Relaxed structures: Pm-3m YB6(111) on C2/c CaGa4O7(110)

3 cells of YB6(111) on 2 of CaGa4O7(110), with [10-1] along [001]; the film is strained by +4.4% and −3.2% in the plane and −0.4% along its normal. The learned potential PET-MAD placed the film on the substrate, for up to three pairs of terminations. DFT then relaxed up to 6 Å on each side of the interface, with the rest of the substrate held and the rest of the film rigid, and the same atoms of each slab alone.

The interface (90 B, 12 Ca, 48 Ga, 84 O and 15 Y atoms), relaxed in r2SCAN+rVV10:
249
Lattice="5.6186 0 0 2.2536 15.601 0 0 0 46.08" pbc="T T F"
O 3.263 6.097 6.616
O 7.199 13.897 6.616
Ga 4.765 5.439 7.229
Ga 3.083 13.24 7.229
O 2.579 1.965 7.309
O 6.515 9.765 7.309
O 6.014 6.653 7.552
O 4.331 14.454 7.552
Ca 0.824 0.829 7.729
Ca 4.76 8.629 7.729
Ga 2.114 6.284 8.042
Ga 6.05 14.085 8.042
O 4.858 3.865 8.091
O 3.176 11.666 8.091
Ga 3.131 3.064 8.54
Ga 7.067 10.865 8.54
O 2.031 4.598 8.912
O 5.967 12.398 8.912
O 3.022 7.569 8.967
O 6.958 15.37 8.967
Ga 6.056 3.843 9.56
Ga 4.373 11.643 9.56
O 0.767 2.062 9.724
O 4.703 9.863 9.724
O 3.601 2.489 10.242
O 1.918 10.289 10.242
Ga 4.113 0.732 10.374
Ga 2.43 8.533 10.374
O 5.426 4.8 10.944
O 6.404 7.767 10.923
O 3.744 12.601 10.944
O 4.722 15.567 10.923
Ga 1.304 1.359 11.328
Ga 5.241 9.16 11.328
O 5.265 0.642 11.849
Ga 6.282 6.132 11.834
O 3.582 8.443 11.849
Ga 4.6 13.932 11.834
Ca 3.658 3.85 12.135
Ca 1.976 11.65 12.135
O 2.391 5.765 12.325
O 6.328 13.565 12.325
O 1.89 2.442 12.644
O 5.826 10.242 12.644
Ga 3.473 7.047 13.105
Ga 7.409 14.848 13.105
O 5.201 6.465 13.298
O 3.518 14.265 13.298
O 4.925 3.424 14.011
O 3.243 11.224 14.011
Ga 1.034 2.841 14.204
Ga 4.97 10.642 14.204
O 2.618 7.447 14.665
O 6.554 15.247 14.665
O 2.116 4.124 14.984
O 6.052 11.925 14.984
Ca 6.468 6.039 15.174
Ca 4.785 13.84 15.174
O 0.925 1.446 15.46
Ga 3.844 3.757 15.475
O 4.861 9.247 15.46
Ga 2.161 11.557 15.475
Ga 4.893 0.714 15.995
Ga 3.211 8.514 15.995
O 4.699 5.11 16.348
O 3.017 12.91 16.348
O 3.735 2.123 16.4
O 2.052 9.924 16.4
Ga 2.084 1.384 16.926
Ga 6.02 9.185 16.926
O 6.468 7.409 17.077
O 4.785 15.21 17.077
O 5.341 0.008 17.631
O 3.658 7.808 17.631
Ga 4.106 6.033 17.782
Ga 2.423 13.833 17.782
O 2.455 5.293 18.307
O 6.391 13.094 18.307
O 1.491 2.307 18.359
O 5.427 10.107 18.359
Ga 1.296 6.703 18.713
Ga 5.232 14.504 18.713
Ga 2.346 3.66 19.232
O 5.265 5.971 19.247
Ga 6.283 11.46 19.232
O 3.582 13.771 19.247
Ca 5.341 1.378 19.533
Ca 3.658 9.178 19.533
O 4.074 3.292 19.724
O 2.391 11.093 19.724
O 1.89 7.77 20.043
O 5.826 15.571 20.043
Ga 5.156 4.575 20.504
Ga 3.473 12.376 20.504
O 1.265 3.993 20.696
O 5.201 11.793 20.696
O 0.989 0.952 21.41
O 4.925 8.752 21.41
Ga 2.717 0.369 21.602
Ga 6.653 8.17 21.602
O 4.3 4.974 22.063
O 2.618 12.775 22.063
O 3.798 1.652 22.382
O 2.116 9.453 22.382
Ca 2.531 3.567 22.573
Ca 6.468 11.367 22.573
O 4.868 14.57 22.817
Ga 5.525 1.313 22.864
O 6.563 6.776 22.883
Ga 3.833 9.055 22.864
Ga 3.184 13.907 23.32
Ga 4.907 6.031 23.387
O 0.722 2.688 23.733
O 4.721 10.403 23.695
O 7.631 15.273 23.737
O 3.735 7.428 23.82
Ga 6.01 14.482 24.286
Ga 2.086 6.671 24.365
O 6.597 12.777 24.511
O 2.583 4.923 24.609
O 3.73 13.156 24.875
O 5.386 5.342 25.018
Ga 4.024 11.367 25.032
Ga 5.789 3.563 25.212
O 2.382 10.575 25.484
O 5.378 15.372 25.727
O 4.156 2.808 25.836
O 1.494 7.591 25.811
Ga 6.912 11.955 26.137
Ga 3.01 4.235 26.279
O 5.157 11.492 26.488
Ga 4.018 1.09 26.572
Ga 2.26 9.051 26.58
O 0.167 0.626 26.704
O 1.344 3.431 26.665
Ca 5.194 6.851 26.781
Ca 3.663 14.313 26.772
O 4.013 8.763 26.989
O 2.285 12.682 27.497
O 3.813 5.185 27.606
Ga 0.9 1.979 27.773
Ga 4.846 10.203 27.814
O 6.694 9.693 27.859
O 2.738 1.304 28.04
B 2.774 12.401 28.872
B 3.441 1.891 29.314
B 5.187 1.991 29.366
B 3.869 11.086 29.424
B 4.365 12.725 29.493
B 1.295 5.799 29.592
B 2.06 7.212 29.639
B 6.074 7.161 29.593
Y 4.005 5.24 29.728
B 4.495 0.6 29.774
Y 7.03 10.059 29.979
B 7.5 13.119 30.149
B 1.461 4.299 30.248
Y 4.012 15.521 30.179
B 0.632 2.816 30.332
B 2.404 2.814 30.282
B 3.232 8.063 30.343
B 4.922 8.081 30.273
B 4.048 9.652 30.324
B 5.686 13.269 30.309
B 6.731 14.677 30.274
B 7.655 14.13 31.639
B 0.668 3.861 31.737
B 2.397 3.855 31.679
B 4.971 9.097 31.72
B 6.745 12.639 31.658
B 1.547 2.336 31.76
B 4.147 7.569 31.764
B 3.25 9.055 31.798
B 5.913 14.201 31.759
Y 4.077 11.796 32.094
Y 4.406 1.839 32.3
Y 1.324 7.055 32.345
B 4.261 6.169 32.646
B 6.87 11.325 32.641
B 1.635 0.938 32.656
B 3.45 4.63 32.657
B 5.188 4.666 32.667
B 2.159 9.83 32.718
B 6.047 9.802 32.708
B 3.079 14.944 32.66
B 4.837 15.029 32.71
B 0.764 0.436 34.069
B 2.509 0.472 34.087
B 4.315 4.15 34.098
B 3.404 5.662 34.077
B 5.135 5.691 34.077
B 6.919 9.349 34.141
B 2.133 10.89 34.09
B 6.027 10.863 34.099
B 3.939 14.539 34.113
Y 1.544 3.437 34.58
Y 4.168 8.638 34.58
Y 6.792 13.838 34.58
B 3.584 1.238 35.041
B 5.311 1.262 35.019
B 4.403 2.768 35.009
B 6.208 6.439 35.041
B 2.316 6.462 35.019
B 1.409 7.968 35.009
B 3.214 11.639 35.041
B 4.94 11.662 35.019
B 4.033 13.169 35.009
B 4.475 0.744 36.43
B 3.554 2.267 36.448
B 5.306 2.293 36.424
B 1.481 5.944 36.43
B 2.312 7.493 36.424
B 6.178 7.467 36.448
B 4.105 11.145 36.43
B 3.184 12.668 36.448
B 4.936 12.694 36.424
Y 4.398 5.015 36.837
Y 7.022 10.216 36.837
Y 4.027 15.416 36.837
B 1.574 4.57 37.321
B 4.198 9.771 37.321
B 6.822 14.971 37.321
B 0.756 3.056 37.385
B 2.465 3.072 37.376
B 3.381 8.256 37.385
B 5.089 8.273 37.376
B 2.094 13.473 37.376
B 6.005 13.457 37.385
B 1.635 2.65 38.848
B 0.731 4.1 38.823
B 2.454 4.135 38.791
B 4.259 7.85 38.848
B 3.356 9.3 38.823
B 5.078 9.336 38.791
B 6.883 13.051 38.848
B 5.98 14.5 38.823
B 7.702 14.536 38.791
Y 4.55 1.61 38.94
Y 1.555 6.811 38.94
Y 4.179 12.011 38.94
B 1.761 1.18 39.509
B 3.6 4.99 39.496
B 5.197 4.999 39.51
B 4.385 6.381 39.509
B 2.203 10.199 39.51
B 6.224 10.19 39.496
B 7.009 11.581 39.509
B 3.23 15.391 39.496
B 4.827 15.4 39.51

The strained slab of Pm-3m YB6(111) alone (90 B and 15 Y atoms), relaxed in r2SCAN+rVV10:
105
Lattice="5.6186 0 0 2.2536 15.601 0 0 0 23.04" pbc="T T F"
B 4.31 0.514 6.463
B 3.503 1.893 6.524
B 5.123 1.887 6.534
B 1.315 5.715 6.463
B 2.129 7.087 6.534
B 6.127 7.093 6.524
B 3.939 10.915 6.463
B 3.133 12.293 6.524
B 4.753 12.287 6.534
Y 1.546 0.12 7.084
Y 4.171 5.32 7.083
Y 6.795 10.52 7.084
B 2.368 2.799 7.248
B 1.443 4.255 7.176
B 4.992 7.999 7.248
B 4.067 9.456 7.177
B 1.997 13.2 7.248
B 6.691 14.656 7.176
B 0.625 2.753 7.288
B 3.249 7.953 7.288
B 5.873 13.153 7.288
B 2.343 3.882 8.648
B 4.967 9.082 8.648
B 7.591 14.282 8.649
B 1.528 2.352 8.741
B 0.618 3.859 8.665
B 4.152 7.552 8.741
B 3.242 9.059 8.665
B 6.776 12.753 8.741
B 5.866 14.259 8.665
Y 4.343 1.826 9.256
Y 1.349 7.025 9.256
Y 3.973 12.227 9.256
B 1.626 0.981 9.647
B 3.405 4.641 9.635
B 5.156 4.663 9.616
B 4.25 6.181 9.647
B 6.029 9.842 9.635
B 2.162 9.863 9.616
B 6.874 11.381 9.647
B 3.035 15.042 9.636
B 4.786 15.063 9.616
B 2.509 0.479 11.044
B 5.133 5.679 11.044
B 2.139 10.879 11.044
B 0.774 0.46 11.057
B 4.301 4.148 11.058
B 3.398 5.661 11.057
B 6.925 9.349 11.058
B 6.022 10.861 11.057
B 3.93 14.549 11.058
Y 1.538 3.444 11.532
Y 4.162 8.644 11.532
Y 6.786 13.845 11.532
B 3.578 1.245 11.993
B 5.305 1.268 11.972
B 4.397 2.774 11.962
B 6.202 6.445 11.993
B 2.31 6.468 11.972
B 1.402 7.975 11.962
B 3.207 11.645 11.993
B 4.934 11.669 11.972
B 4.026 13.175 11.962
B 4.469 0.751 13.383
B 3.548 2.274 13.4
B 5.3 2.299 13.376
B 1.474 5.951 13.383
B 2.306 7.5 13.376
B 6.172 7.474 13.4
B 4.098 11.151 13.383
B 3.178 12.674 13.4
B 4.93 12.7 13.376
Y 4.391 5.022 13.79
Y 7.016 10.222 13.79
Y 4.021 15.422 13.79
B 0.75 3.062 14.338
B 2.459 3.079 14.329
B 1.567 4.577 14.273
B 3.374 8.263 14.338
B 5.083 8.279 14.329
B 4.191 9.777 14.273
B 2.088 13.479 14.329
B 5.998 13.463 14.338
B 6.816 14.977 14.273
B 2.448 4.142 15.744
B 5.072 9.342 15.744
B 7.696 14.543 15.744
B 1.629 2.657 15.801
B 0.725 4.106 15.775
B 4.253 7.857 15.801
B 3.349 9.307 15.775
B 6.877 13.057 15.801
B 5.973 14.507 15.775
Y 4.544 1.617 15.892
Y 1.549 6.817 15.892
Y 4.173 12.018 15.892
B 3.594 4.996 16.449
B 6.218 10.197 16.449
B 3.223 15.397 16.449
B 1.754 1.187 16.462
B 5.191 5.005 16.463
B 4.379 6.387 16.462
B 2.197 10.206 16.463
B 7.003 11.587 16.462
B 4.821 15.406 16.463
